Relaxed crystal structures

Ba6IrO2 (C2/c), relaxed in r2SCAN+rVV10:
{"group": "C2/c", "cell": {"a": 15.711, "b": 13.194, "c": 7.849, "beta": 109.53}, "sites": [["Ba", "8f", 0.1023, 0.0672, 0.4811], ["Ba", "8f", 0.1162, 0.4321, 0.6346], ["Ba", "8f", 0.1175, 0.2553, 0.1134], ["Ir", "4e", 0, 0.4122, 0.25], ["O", "8f", 0.0686, 0.0844, 0.1366]]}

BaTcO3 (P63/mmc), relaxed in r2SCAN+rVV10:
{"group": "P6_3/mmc", "cell": {"a": 5.751, "c": 14.032}, "sites": [["Ba", "2b", 0, 0, 0.25], ["Ba", "4f", "1/3", "2/3", 0.0922], ["Tc", "2a", 0, 0, 0], ["Tc", "4f", "1/3", "2/3", 0.6586], ["O", "6h", 0.5096, 0.0192, 0.25], ["O", "12k", 0.1655, 0.331, 0.5808]]}

Ba5V5O14 (Cm), relaxed in r2SCAN+rVV10:
{"group": "Cm", "cell": {"a": 9.934, "b": 5.764, "c": 11.961, "beta": 90.21}, "sites": [["Ba", "2a", 0, 0, 0], ["Ba", "2a", 0.0001, 0, 0.6658], ["Ba", "2a", 0.3251, 0, 0.4297], ["Ba", "2a", 0.6654, 0, 0.1931], ["Ba", "2a", 0.667, 0, 0.856], ["V", "2a", 0.3308, 0, 0.1379], ["V", "2a", 0.3335, 0, 0.929], ["V", "2a", 0.3353, 0, 0.7176], ["V", "2a", 0.6675, 0, 0.5612], ["V", "2a", 0.9987, 0, 0.2959], ["O", "2a", 0.009, 0, 0.4369], ["O", "2a", 0.1621, 0, 0.239], ["O", "2a", 0.1825, 0, 0.8283], ["O", "2a", 0.4844, 0, 0.0311], ["O", "2a", 0.5008, 0, 0.6122], ["O", "2a", 0.6771, 0, 0.4195], ["O", "4b", 0.2485, 0.2532, 0.6178], ["O", "4b", 0.2564, 0.2315, 0.0332], ["O", "4b", 0.4117, 0.2307, 0.8254], ["O", "4b", 0.4158, 0.2522, 0.2431]]}

Ba3Cr2O8 (R-3m), relaxed in r2SCAN+rVV10:
{"group": "R-3m", "cell": {"a": 5.706, "c": 21.327}, "sites": [["Ba", "3a", 0, 0, 0], ["Ba", "6c", 0, 0, 0.2058], ["Cr", "6c", 0, 0, 0.407], ["O", "6c", 0, 0, 0.3282], ["O", "18h", 0.1615, 0.8385, 0.5655]]}

BaFeO3 (P63/mmc), relaxed in r2SCAN+rVV10:
{"group": "P6_3/mmc", "cell": {"a": 5.603, "c": 13.61}, "sites": [["Ba", "2b", 0, 0, 0.25], ["Ba", "4f", "1/3", "2/3", 0.0907], ["Fe", "2a", 0, 0, 0], ["Fe", "4f", "1/3", "2/3", 0.6561], ["O", "6h", 0.521, 0.042, 0.25], ["O", "12k", 0.1722, 0.3444, 0.5833]]}

Ba2SrIrO6 (C2/m), relaxed in r2SCAN+rVV10:
{"group": "C2/m", "cell": {"a": 10.379, "b": 5.984, "c": 6.096, "beta": 125.13}, "sites": [["Ba", "4i", 0.2473, 0, 0.7429], ["Sr", "2a", 0, 0, 0], ["Ir", "2d", 0, 0.5, 0.5], ["O", "4i", 0.2781, 0, 0.2173], ["O", "8j", 0.0332, 0.2732, 0.3131]]}

Ba3Co10O17 (R-3m), relaxed in r2SCAN+rVV10:
{"group": "R-3m", "cell": {"a": 5.641, "c": 35.487}, "sites": [["Ba", "3a", 0, 0, 0], ["Ba", "6c", 0, 0, 0.4016], ["Co", "3b", 0, 0, 0.5], ["Co", "6c", 0, 0, 0.0872], ["Co", "6c", 0, 0, 0.2319], ["Co", "6c", 0, 0, 0.3065], ["Co", "9d", 0.5, 0, 0.5], ["O", "6c", 0, 0, 0.1398], ["O", "9e", 0.5, 0, 0], ["O", "18h", 0.1536, 0.8464, 0.1972], ["O", "18h", 0.1528, 0.8472, 0.7348]]}

BaIrO3 (C2/c), relaxed in r2SCAN+rVV10:
{"group": "C2/c", "cell": {"a": 5.717, "b": 9.887, "c": 14.353, "beta": 91.84}, "sites": [["Ba", "4e", 0, 0.001, 0.25], ["Ba", "8f", 0.0082, 0.3355, 0.5944], ["Ir", "4a", 0, 0, 0], ["Ir", "8f", 0.009, 0.3343, 0.1548], ["O", "4e", 0, 0.4868, 0.25], ["O", "8f", 0.0394, 0.151, 0.0916], ["O", "8f", 0.2056, 0.0941, 0.9115], ["O", "8f", 0.222, 0.4074, 0.4426], ["O", "8f", 0.2735, 0.2373, 0.743]]}

IrO2 (Pa-3), relaxed in r2SCAN+rVV10:
{"group": "Pa-3", "cell": {"a": 4.872}, "sites": [["Ir", "4a", 0, 0, 0], ["O", "8c", 0.3498, 0.3498, 0.3498]]}
